Relaxed structures from a DFT study of these cases:
- an O vacancy with added 2 H near the interface of orthorhombic Hf0.5Zr0.5O2(100) on amorphous SiO2
- an O vacancy near the interface of orthorhombic Hf0.5Zr0.5O2(100) on amorphous SiO2

They can include metastable forms and reference structures, such as a clean host or a free molecule. Learned potentials proposed many of the starting structures, and made any amorphous part.

A periodic cell (H2Hf25O173Si37Zr25, charge +3, net moment 1 μB), relaxed in r2SCAN:
262
Lattice="11.3069 0 0 0.0483 11.343 0 0 0 25.8547" pbc="T T T"
O 11.164 10.285 0.015
O 6.712 1.072 0.146
O 2.848 6.009 0.155
O 4.922 7.651 0.201
O 7.239 8.832 0.248
O 9.284 1.89 0.295
O 0.306 6.768 0.315
O 4.839 4.097 0.416
O 2.426 10.914 0.356
Zr 2.421 1.838 0.919
Zr 9.097 4.119 0.921
Hf 1.065 4.956 0.885
Hf 3.53 9.275 0.993
Zr 11.275 8.61 1.15
Zr 6.811 10.693 1.238
Hf 5.904 2.77 1.349
Zr 4.626 5.843 1.259
Hf 10.456 0.609 1.408
Hf 8.217 7.396 1.379
O 8.78 10.728 1.737
O 4.244 1.582 1.776
O 10.904 3.693 1.818
O 6.575 6.188 1.851
O 1.841 8.448 1.876
O 7.682 3.326 2.429
O 2.026 3.416 2.441
O 5.322 10.097 2.409
O 0.924 1.092 2.451
O 9.905 7.928 2.541
O 8.887 5.61 2.579
O 4.155 7.93 2.635
O 6.488 1.025 2.736
O 3.234 5.595 2.678
O 11.032 10.231 2.672
O 5.285 3.995 3.032
O 0.705 6.125 2.951
O 7.475 8.652 2.98
O 3.003 10.731 3.048
O 9.78 1.613 3.109
Zr 4.591 0.511 3.592
Zr 0.26 2.851 3.582
Zr 7.042 5.113 3.623
Zr 2.41 7.33 3.578
Zr 9.252 9.701 3.679
Hf 5.629 8.596 3.934
Hf 7.943 1.819 3.99
Hf 3.418 4.074 4.001
Hf 10.299 6.302 3.982
Hf 1.245 10.885 3.956
O 3.477 1.977 4.473
O 10.325 4.239 4.516
O 5.801 6.532 4.479
O 1.234 8.788 4.509
O 8.081 11.102 4.535
O 0.503 1.282 5.029
O 9.566 8.092 5.043
O 5.053 10.343 5.05
O 7.291 3.557 5.067
O 2.739 5.816 5.137
O 1.666 3.559 5.25
O 8.451 5.833 5.211
O 6.163 1.305 5.333
O 3.923 8.089 5.259
O 10.69 10.385 5.26
O 4.665 4.25 5.743
O 6.944 8.819 5.689
O 2.445 11.066 5.743
O 9.157 2.016 5.766
O 0.153 6.511 5.755
Zr 4.558 6.345 6.247
Zr 0.067 8.631 6.231
Zr 2.304 1.792 6.26
Zr 9.112 4.083 6.252
Zr 6.849 10.896 6.255
Hf 8.118 7.431 6.539
Hf 10.365 0.628 6.569
Hf 5.858 2.88 6.64
Hf 1.355 5.132 6.641
Hf 3.648 9.674 6.595
O 6.421 6.233 7.113
O 4.132 1.74 7.217
O 10.944 3.977 7.184
O 1.912 8.554 7.164
O 8.668 10.841 7.194
O 0.809 1.129 7.597
O 9.866 7.969 7.637
O 7.616 3.454 7.729
O 3.13 5.654 7.726
O 5.412 10.232 7.707
O 8.793 5.699 7.829
O 11.03 10.204 7.82
O 4.275 7.983 7.875
O 6.526 1.163 7.98
O 1.987 3.389 7.966
O 9.763 1.77 8.436
O 0.743 6.265 8.426
O 7.508 8.537 8.357
O 3.065 10.81 8.392
O 5.242 3.962 8.474
Zr 4.732 0.631 8.941
Zr 0.159 2.898 8.936
Zr 6.938 5.253 8.863
Zr 2.488 7.432 8.859
Zr 9.203 9.745 8.864
Hf 10.171 6.454 9.127
Hf 1.2 10.848 9.086
Hf 7.933 1.946 9.296
Hf 3.415 4.03 9.317
Hf 5.692 8.719 9.264
O 5.662 6.619 9.699
O 1.207 8.765 9.713
O 10.36 4.429 9.861
O 3.534 1.952 9.988
O 8.291 11.31 9.993
O 0.637 1.219 10.097
O 2.715 5.809 10.317
O 9.711 8.173 10.258
O 10.698 10.453 10.345
O 7.29 3.731 10.422
O 8.416 6.023 10.381
O 5.037 10.445 10.376
O 6.206 1.458 10.621
O 3.824 8.184 10.575
O 1.631 3.506 10.668
O 7.049 9.023 10.91
O 9.161 2.27 11.142
O 4.6 4.255 11.178
O 2.186 10.791 11.154
O 0.033 6.598 11.312
Zr 2.174 1.537 11.495
Zr 9.065 4.324 11.483
Zr 4.495 6.41 11.459
Zr 0.184 8.91 11.473
Hf 9.987 0.496 11.654
Zr 6.802 11.003 11.684
Hf 8.25 7.628 11.793
Hf 1.403 5.163 11.893
Hf 5.993 3.06 11.973
O 6.426 6.444 12.14
Hf 3.589 9.616 12.126
H 10.837 6.609 12.162
O 10.892 4.047 12.529
O 0.283 1.533 12.607
O 8.487 11.196 12.631
O 9.922 8.26 12.841
O 3.531 1.128 12.949
O 3.072 5.842 12.932
O 8.832 5.879 12.969
O 10.978 10.414 12.954
O 4.66 7.842 13.112
O 5.211 10.489 13.119
O 6.112 1.397 13.165
O 7.421 3.906 13.208
O 1.89 3.353 13.331
Si 0.247 2.901 13.438
Si 6.144 7.33 13.55
O 7.324 8.381 13.489
O 0.817 5.965 13.739
Si 4.831 0.613 13.796
O 4.537 3.559 13.892
O 2.639 9.784 13.87
Si 10.337 9.333 14.025
Si 7.849 5.233 14.128
Si 2.26 6.182 14.386
Si 3.003 3.543 14.573
H 5.145 3.732 14.639
O 6.51 6.106 14.592
O 0.354 8.698 14.685
O 11.005 2.715 14.885
Si 1.91 8.984 15.061
O 9.234 9.632 15.145
O 2.607 7.518 15.172
O 2.732 4.931 15.313
O 4.736 0.729 15.413
O 8.711 5.012 15.456
O 2.769 2.321 15.57
O 0.311 0.317 15.947
Si 10.994 1.774 16.216
Si 4.06 1.822 16.438
O 9.545 7.363 16.404
O 4.982 3.193 16.535
O 1.87 9.674 16.524
O 9.44 1.583 16.588
Si 9.258 8.948 16.649
Si 9.412 5.785 16.724
O 10.795 5.01 17.046
Si 0.607 10.521 17.104
O 0.488 2.618 17.331
O 7.43 3.094 17.267
O 10.557 9.641 17.349
O 7.848 9.157 17.451
Si 8.624 2.189 17.849
Si 5.998 3.622 17.763
O 3.667 1.37 17.923
Si 11.039 3.812 18.135
O 6.062 5.197 18.137
O 8.594 5.595 18.077
O 0.973 11.291 18.47
O 7.986 0.977 18.686
O 9.662 3.123 18.682
Si 7.103 8.932 18.921
O 5.526 2.771 19.039
Si 7.317 5.831 19.01
O 5.484 9.075 19.179
O 0.633 4.319 19.34
O 7.329 7.396 19.323
Si 4.252 1.844 19.392
O 1.252 6.9 19.671
O 7.823 9.978 19.918
Si 0.336 10.951 19.93
O 10.096 11.321 19.913
Si 8.461 0.093 19.957
O 0.52 9.371 20.078
O 4.757 0.541 20.162
O 3.273 2.648 20.408
O 7.452 5.04 20.401
Si 1.138 5.437 20.363
O 3.07 8.732 20.363
Si 1.536 8.235 20.555
Si 4.677 8.785 20.586
O 2.607 5.097 20.91
O 0.991 0.435 21.109
O 5.063 4.362 21.184
O 8.061 0.888 21.28
O 5.167 7.422 21.323
Si 3.552 3.916 21.424
Si 4.706 0.139 21.738
Si 6.567 4.6 21.682
O 0.155 5.524 21.651
O 5.043 9.907 21.702
O 1.094 7.929 22.092
O 7.197 3.237 22.251
O 3.272 0.427 22.368
Si 7.264 1.644 22.426
Si 1.695 0.648 22.532
O 5.791 0.996 22.571
O 6.484 5.755 22.82
Si 0.438 6.621 22.812
Si 5.449 7.004 22.865
O 3.372 3.687 23.026
O 1.394 2.126 23.129
O 4.071 6.67 23.64
O 10.385 6.788 23.668
O 6.162 8.202 23.725
O 1.223 10.921 23.65
O 8.117 1.406 23.788
O 1.581 6.182 23.862
Si 2.502 2.847 24.101
Si 2.802 6.925 24.636
O 3.304 1.735 24.952
O 2.623 8.457 25.147
Si 10.165 6.447 25.244
Si 5.87 8.669 25.22
Si 1.122 11.107 25.231
Si 7.915 1.909 25.274
O 1.856 3.578 25.462
O 10.658 4.788 25.491
O 7.414 3.409 25.644
O 5.194 10.095 25.613
O 0.581 1.231 25.774
O 8.621 5.902 25.809
O 9.661 7.994 25.842

A periodic cell (H2Hf25O173Si37Zr25, charge +3, net moment 1 μB), relaxed in r2SCAN:
262
Lattice="11.3069 0 0 0.0483 11.343 0 0 0 25.8547" pbc="T T T"
O 11.172 10.291 0.031
O 6.717 1.075 0.16
O 2.855 6.01 0.171
O 4.934 7.649 0.201
O 7.249 8.838 0.249
O 9.29 1.891 0.3
O 0.31 6.773 0.326
O 4.849 4.1 0.418
O 2.435 10.913 0.367
Zr 2.43 1.845 0.926
Zr 9.103 4.123 0.921
Hf 1.071 4.957 0.884
Hf 3.536 9.263 0.976
Zr 11.281 8.615 1.164
Zr 6.817 10.694 1.248
Zr 4.639 5.843 1.265
Hf 10.464 0.617 1.419
Hf 5.914 2.776 1.355
Hf 8.224 7.405 1.384
O 8.787 10.738 1.749
O 4.25 1.597 1.792
O 10.908 3.7 1.825
O 6.587 6.194 1.853
O 1.849 8.459 1.882
O 7.691 3.336 2.434
O 2.033 3.429 2.446
O 5.325 10.119 2.423
O 0.929 1.105 2.465
O 8.897 5.617 2.584
O 4.168 7.946 2.632
O 9.906 7.938 2.551
O 6.498 1.036 2.748
O 3.248 5.611 2.689
O 11.039 10.242 2.689
O 5.293 4.012 3.032
O 0.714 6.138 2.959
O 7.478 8.674 2.979
O 9.787 1.622 3.12
O 3.009 10.759 3.086
Zr 4.6 0.528 3.607
Zr 0.264 2.866 3.592
Zr 7.055 5.12 3.624
Zr 2.426 7.345 3.581
Zr 9.255 9.716 3.688
Hf 5.633 8.622 3.94
Hf 7.951 1.829 3.999
Hf 3.424 4.09 4.008
Hf 10.308 6.309 3.986
Hf 1.248 10.91 3.974
O 3.485 1.995 4.497
O 10.329 4.248 4.526
O 5.815 6.552 4.472
O 1.248 8.807 4.516
O 8.089 11.114 4.554
O 0.508 1.305 5.052
O 7.301 3.567 5.07
O 2.749 5.833 5.144
O 9.577 8.106 5.051
O 5.059 10.362 5.072
O 8.46 5.847 5.219
O 6.168 1.315 5.346
O 1.671 3.582 5.26
O 3.927 8.111 5.252
O 10.697 10.404 5.281
O 4.681 4.266 5.734
O 6.954 8.832 5.697
O 9.166 2.028 5.78
O 0.164 6.527 5.752
O 2.438 11.083 5.774
Zr 4.597 6.362 6.223
Zr 0.079 8.641 6.217
Zr 2.314 1.82 6.273
Zr 9.109 4.099 6.265
Zr 6.857 10.912 6.274
Hf 10.362 0.647 6.593
Hf 8.131 7.445 6.553
Hf 3.648 9.692 6.609
Hf 5.866 2.896 6.65
Hf 1.363 5.155 6.65
O 6.438 6.238 7.111
O 4.132 1.76 7.249
O 10.943 4.028 7.205
O 1.927 8.533 7.186
O 8.687 10.852 7.215
O 0.812 1.158 7.624
O 7.621 3.468 7.73
O 3.161 5.667 7.723
O 9.894 7.977 7.652
O 5.415 10.257 7.731
O 8.786 5.71 7.846
O 4.324 7.995 7.843
O 11.06 10.198 7.863
O 6.539 1.177 7.99
O 1.987 3.417 7.976
O 0.759 6.314 8.438
O 7.522 8.561 8.35
O 3.068 10.822 8.42
O 9.774 1.806 8.454
O 5.248 3.969 8.453
Zr 2.612 7.366 8.836
Zr 6.925 5.257 8.894
Zr 9.182 9.765 8.903
Zr 4.756 0.657 8.971
Zr 0.161 2.947 8.956
H 0.462 8.611 8.97
Hf 10.165 6.434 9.14
Hf 1.207 10.969 9.1
Hf 7.925 1.985 9.33
Hf 5.711 8.751 9.279
Hf 3.441 4.017 9.357
O 1.151 8.746 9.638
O 5.661 6.673 9.68
O 10.396 4.464 9.908
O 3.536 1.947 10.049
O 8.304 11.337 10.01
O 0.646 1.283 10.133
O 2.714 5.808 10.304
O 9.775 8.181 10.261
O 7.313 3.753 10.413
O 8.427 6.043 10.393
O 5.043 10.464 10.409
O 10.723 10.474 10.369
O 6.201 1.485 10.628
O 3.782 8.225 10.558
O 1.658 3.51 10.684
O 7.096 9.043 10.877
O 4.68 4.342 11.077
O 2.086 10.745 11.132
O 9.162 2.276 11.159
O 0.076 6.651 11.408
Zr 9.035 4.331 11.52
Zr 4.495 6.432 11.452
Zr 2.162 1.538 11.553
Zr 0.187 8.966 11.581
Hf 9.975 0.507 11.681
Zr 6.809 11.032 11.696
Hf 8.259 7.642 11.801
Hf 1.382 5.143 11.917
Hf 5.928 3.077 12.104
O 6.433 6.464 12.126
H 10.852 6.632 12.238
Hf 3.606 9.702 12.158
O 10.878 4.026 12.545
O 0.266 1.519 12.628
O 8.495 11.181 12.652
O 3.51 0.718 12.891
O 3.051 5.879 12.881
O 9.904 8.29 12.863
O 8.826 5.89 12.992
O 10.969 10.435 13.037
O 6.112 1.302 13.136
O 4.659 7.842 13.102
O 7.447 3.906 13.211
O 5.314 10.37 13.179
O 1.89 3.277 13.301
Si 0.249 2.893 13.466
O 4.476 3.303 13.527
Si 6.145 7.34 13.541
O 7.333 8.385 13.479
Si 4.867 0.5 13.815
O 0.859 5.809 13.831
O 2.556 9.621 13.823
Si 10.307 9.334 14.076
Si 7.836 5.238 14.153
Si 3.174 3.45 14.436
Si 2.325 6.084 14.404
O 6.51 6.127 14.587
O 0.312 8.619 14.692
O 10.996 2.688 14.906
Si 1.871 8.874 15.08
O 2.969 4.843 15.208
O 2.584 7.425 15.223
O 9.213 9.626 15.197
O 4.766 0.658 15.419
O 2.837 2.268 15.475
O 8.7 5.009 15.476
O 0.332 0.288 15.964
Si 11.008 1.744 16.233
Si 4.088 1.799 16.408
O 9.549 7.345 16.434
O 5.004 3.149 16.523
O 1.859 9.616 16.515
O 9.459 1.535 16.615
Si 9.416 5.763 16.746
Si 9.259 8.925 16.693
O 10.796 4.977 17.054
Si 0.622 10.488 17.116
O 0.504 2.59 17.345
O 7.453 3.073 17.273
O 10.57 9.615 17.373
O 7.854 9.14 17.492
Si 6.005 3.591 17.739
O 3.665 1.351 17.895
Si 8.631 2.157 17.862
Si 11.044 3.782 18.145
O 6.076 5.166 18.133
O 8.612 5.578 18.108
O 1.003 11.244 18.486
O 7.978 0.949 18.697
O 9.674 3.086 18.697
O 5.533 2.749 19.029
Si 7.316 5.801 19.017
Si 7.102 8.909 18.953
O 5.483 9.064 19.196
O 7.315 7.368 19.34
Si 4.25 1.828 19.363
O 0.63 4.297 19.353
O 1.238 6.882 19.68
Si 0.338 10.928 19.939
O 10.1 11.302 19.897
Si 8.464 0.072 19.967
O 7.822 9.956 19.954
O 4.739 0.524 20.149
O 0.505 9.348 20.113
O 3.274 2.638 20.386
O 7.456 5.016 20.411
Si 1.136 5.417 20.371
O 3.063 8.714 20.355
Si 1.534 8.214 20.564
Si 4.666 8.773 20.593
O 2.609 5.085 20.912
O 0.979 0.42 21.122
O 5.065 4.344 21.185
O 8.086 0.88 21.291
O 5.157 7.412 21.333
Si 3.554 3.896 21.41
Si 4.697 0.134 21.726
Si 6.568 4.582 21.688
O 0.161 5.502 21.667
O 5.017 9.898 21.71
O 1.119 7.902 22.107
O 7.195 3.222 22.27
O 3.27 0.44 22.368
Si 7.268 1.628 22.428
Si 1.691 0.642 22.537
O 5.796 0.978 22.556
O 6.484 5.741 22.824
Si 0.448 6.601 22.823
Si 5.452 6.991 22.869
O 3.372 3.665 23.015
O 1.384 2.117 23.143
O 4.077 6.655 23.652
O 10.395 6.789 23.675
O 6.168 8.192 23.726
O 1.233 10.915 23.664
O 8.113 1.388 23.798
O 1.583 6.16 23.882
Si 2.503 2.84 24.1
Si 2.808 6.911 24.642
O 3.307 1.734 24.96
O 2.63 8.447 25.145
Si 5.882 8.668 25.219
Si 1.131 11.11 25.243
Si 7.92 1.906 25.28
Si 10.172 6.453 25.251
O 1.864 3.579 25.464
O 10.664 4.792 25.495
O 7.422 3.409 25.647
O 5.202 10.093 25.617
O 0.591 1.234 25.787
O 8.628 5.909 25.815
O 9.669 8.002 25.849

A periodic cell (H2Hf25O173Si37Zr25, charge +4), relaxed in r2SCAN:
262
Lattice="11.3069 0 0 0.0483 11.343 0 0 0 25.8547" pbc="T T T"
O 11.178 10.274 0.003
O 6.719 1.06 0.157
O 2.842 5.995 0.159
O 4.921 7.649 0.207
O 9.293 1.877 0.301
O 0.302 6.755 0.309
O 7.243 8.823 0.253
O 2.432 10.906 0.342
O 4.849 4.082 0.409
Zr 2.431 1.823 0.901
Zr 9.103 4.106 0.907
Hf 1.064 4.939 0.861
Hf 3.535 9.273 0.989
Zr 11.285 8.601 1.138
Zr 4.636 5.83 1.243
Zr 6.826 10.681 1.242
Hf 5.918 2.759 1.343
Hf 10.474 0.595 1.4
Hf 8.226 7.391 1.376
O 8.797 10.718 1.741
O 4.254 1.575 1.773
O 10.909 3.692 1.816
O 6.581 6.185 1.85
O 1.845 8.447 1.878
O 0.937 1.086 2.446
O 7.697 3.319 2.424
O 2.04 3.412 2.428
O 5.336 10.099 2.417
O 9.916 7.923 2.536
O 8.896 5.604 2.579
O 4.163 7.941 2.645
O 6.506 1.019 2.747
O 3.262 5.597 2.675
O 11.047 10.223 2.682
O 0.721 6.122 2.944
O 5.304 3.987 3.026
O 7.489 8.657 2.984
O 9.799 1.606 3.109
O 3.014 10.735 3.052
Zr 4.605 0.51 3.588
Zr 0.274 2.845 3.57
Zr 7.057 5.107 3.611
Zr 2.418 7.328 3.567
Zr 9.267 9.694 3.678
Hf 5.641 8.6 3.934
Hf 7.968 1.815 3.987
Hf 3.435 4.071 3.983
Hf 10.315 6.3 3.968
Hf 1.26 10.883 3.961
O 3.504 1.978 4.487
O 10.348 4.237 4.521
O 5.828 6.538 4.476
O 1.26 8.793 4.524
O 8.114 11.103 4.554
O 0.52 1.281 5.04
O 9.586 8.089 5.04
O 7.319 3.555 5.064
O 2.763 5.814 5.122
O 5.075 10.348 5.061
O 1.681 3.557 5.235
O 8.469 5.832 5.217
O 6.185 1.302 5.345
O 3.942 8.095 5.275
O 10.714 10.378 5.303
O 4.697 4.255 5.723
O 0.182 6.522 5.733
O 6.968 8.825 5.702
O 2.472 11.078 5.747
O 9.183 2.016 5.776
Zr 9.136 4.088 6.248
Zr 4.596 6.343 6.221
Zr 0.086 8.623 6.238
Zr 2.317 1.797 6.251
Zr 6.88 10.896 6.256
Hf 8.148 7.431 6.535
Hf 10.376 0.63 6.592
Hf 5.891 2.892 6.622
Hf 1.383 5.136 6.61
Hf 3.672 9.69 6.596
O 6.446 6.255 7.123
O 10.964 4.006 7.205
O 1.921 8.608 7.197
O 8.683 10.852 7.237
O 4.151 1.769 7.25
O 0.828 1.131 7.619
O 9.882 7.981 7.637
O 7.641 3.466 7.726
O 3.162 5.662 7.692
O 5.435 10.253 7.735
O 8.822 5.7 7.85
O 2.015 3.392 7.943
O 4.293 8.003 7.886
O 11.024 10.214 7.92
O 6.554 1.173 7.993
O 9.786 1.805 8.447
O 5.282 3.988 8.434
O 0.778 6.316 8.355
O 7.532 8.557 8.368
O 3.089 10.847 8.396
Zr 2.52 7.419 8.824
Zr 4.755 0.666 8.931
Zr 0.19 2.907 8.919
Zr 6.959 5.266 8.866
Zr 9.217 9.745 8.903
Hf 10.231 6.464 9.129
Hf 1.236 10.864 9.122
Hf 7.944 1.988 9.3
Hf 3.467 4.047 9.28
Hf 5.723 8.732 9.254
O 5.688 6.678 9.707
O 1.293 8.78 9.797
O 10.5 4.497 9.948
O 8.346 0.001 10.065
O 0.649 1.229 10.135
O 3.603 1.981 10.066
O 2.744 5.794 10.238
O 9.743 8.162 10.243
O 7.334 3.751 10.408
O 8.445 6.03 10.382
O 5.032 10.47 10.437
O 6.256 1.472 10.624
O 1.651 3.501 10.602
O 3.81 8.218 10.629
O 10.786 10.385 10.569
O 7.079 9.062 10.895
O 9.219 2.309 11.117
O 4.691 4.343 11.068
O 2.273 10.862 11.057
O 0.202 6.715 11.185
Zr 4.494 6.399 11.444
Zr 2.203 1.552 11.496
Zr 9.053 4.364 11.496
Zr 0.247 8.724 11.475
Hf 9.952 0.546 11.663
Hf 1.239 5.148 11.702
Zr 6.834 11.043 11.699
Hf 8.223 7.625 11.763
Hf 3.693 9.747 12.024
Hf 5.959 3.08 12.058
O 6.428 6.419 12.141
O 10.888 4.042 12.543
O 0.283 1.51 12.642
O 9.774 8.617 12.691
O 8.486 11.279 12.697
O 2.818 5.959 12.766
O 3.414 0.662 12.999
O 8.864 5.93 13.015
O 6.049 1.292 13.101
O 7.496 3.904 13.189
O 4.631 7.738 13.188
O 1.994 9.133 13.161
O 5.263 10.354 13.21
O 1.896 3.317 13.276
Si 0.278 2.903 13.442
O 4.489 3.311 13.484
O 7.31 8.352 13.472
O 10.861 10.652 13.472
Si 6.145 7.285 13.566
Si 4.828 0.507 13.834
O 0.793 5.807 13.925
Si 10.086 9.311 14.111
H 11.328 11.209 14.133
Si 7.874 5.225 14.151
Si 2.367 6.106 14.342
Si 3.191 3.458 14.383
H 11.303 5.967 14.442
O 6.544 6.084 14.613
O 11.341 8.413 14.648
Si 1.616 8.78 14.754
O 10.996 2.792 14.886
O 3.037 4.893 15.12
O 2.489 7.473 15.132
O 9.012 9.547 15.245
O 4.767 0.706 15.437
O 2.837 2.326 15.469
O 8.756 5.001 15.474
O 0.228 0.392 15.856
O 1.764 9.777 16.013
Si 10.94 1.854 16.214
Si 4.081 1.851 16.419
O 9.531 7.316 16.5
O 9.398 1.644 16.586
O 4.982 3.207 16.556
Si 9.226 8.892 16.743
Si 9.374 5.737 16.807
Si 0.616 10.527 16.933
O 10.777 4.985 17.109
O 10.609 9.613 17.232
O 7.422 3.131 17.327
O 0.478 2.603 17.352
O 7.878 9.132 17.596
Si 5.967 3.63 17.796
O 3.63 1.384 17.889
Si 8.594 2.198 17.889
O 8.552 5.55 18.142
Si 11.036 3.78 18.197
O 6.027 5.197 18.226
O 1.081 11.174 18.328
O 7.98 0.955 18.699
O 9.662 3.09 18.735
O 5.512 2.732 19.049
Si 7.292 5.807 19.099
Si 7.132 8.909 19.058
O 5.512 9.043 19.245
Si 4.223 1.814 19.371
O 0.66 4.259 19.381
O 7.368 7.369 19.445
O 1.244 6.847 19.657
O 10.169 11.311 19.742
Si 0.406 10.902 19.815
Si 8.536 0.091 19.957
O 0.53 9.32 19.984
O 7.862 9.987 20.019
O 4.697 0.482 20.117
O 3.065 8.675 20.349
O 3.259 2.625 20.4
Si 1.165 5.399 20.383
O 7.464 4.993 20.467
Si 1.525 8.192 20.526
Si 4.662 8.737 20.621
O 2.651 5.089 20.9
O 1.061 0.358 21.022
O 5.089 4.282 21.224
O 8.245 0.923 21.289
Si 3.561 3.881 21.423
O 5.158 7.376 21.351
Si 4.711 0.111 21.702
Si 6.58 4.547 21.744
O 0.183 5.485 21.668
O 5 9.871 21.726
O 1.053 7.922 22.059
O 7.239 3.2 22.314
O 3.302 0.451 22.369
Si 7.339 1.601 22.415
Si 1.71 0.617 22.48
O 5.87 0.935 22.461
Si 0.429 6.613 22.807
O 6.476 5.712 22.869
Si 5.452 6.968 22.894
O 3.344 3.67 23.02
O 1.376 2.09 23.08
O 1.236 10.904 23.618
O 4.073 6.648 23.668
O 10.374 6.776 23.657
O 6.169 8.178 23.734
O 8.131 1.33 23.807
O 1.576 6.199 23.859
Si 2.469 2.816 24.073
Si 2.798 6.919 24.645
O 3.282 1.713 24.929
Si 10.16 6.438 25.236
O 2.62 8.451 25.154
Si 5.875 8.661 25.223
Si 1.133 11.096 25.204
Si 7.927 1.882 25.275
O 1.838 3.557 25.437
O 10.655 4.776 25.476
O 7.427 3.388 25.63
O 5.202 10.089 25.617
O 0.587 1.216 25.758
O 8.62 5.894 25.809
O 9.663 7.988 25.836
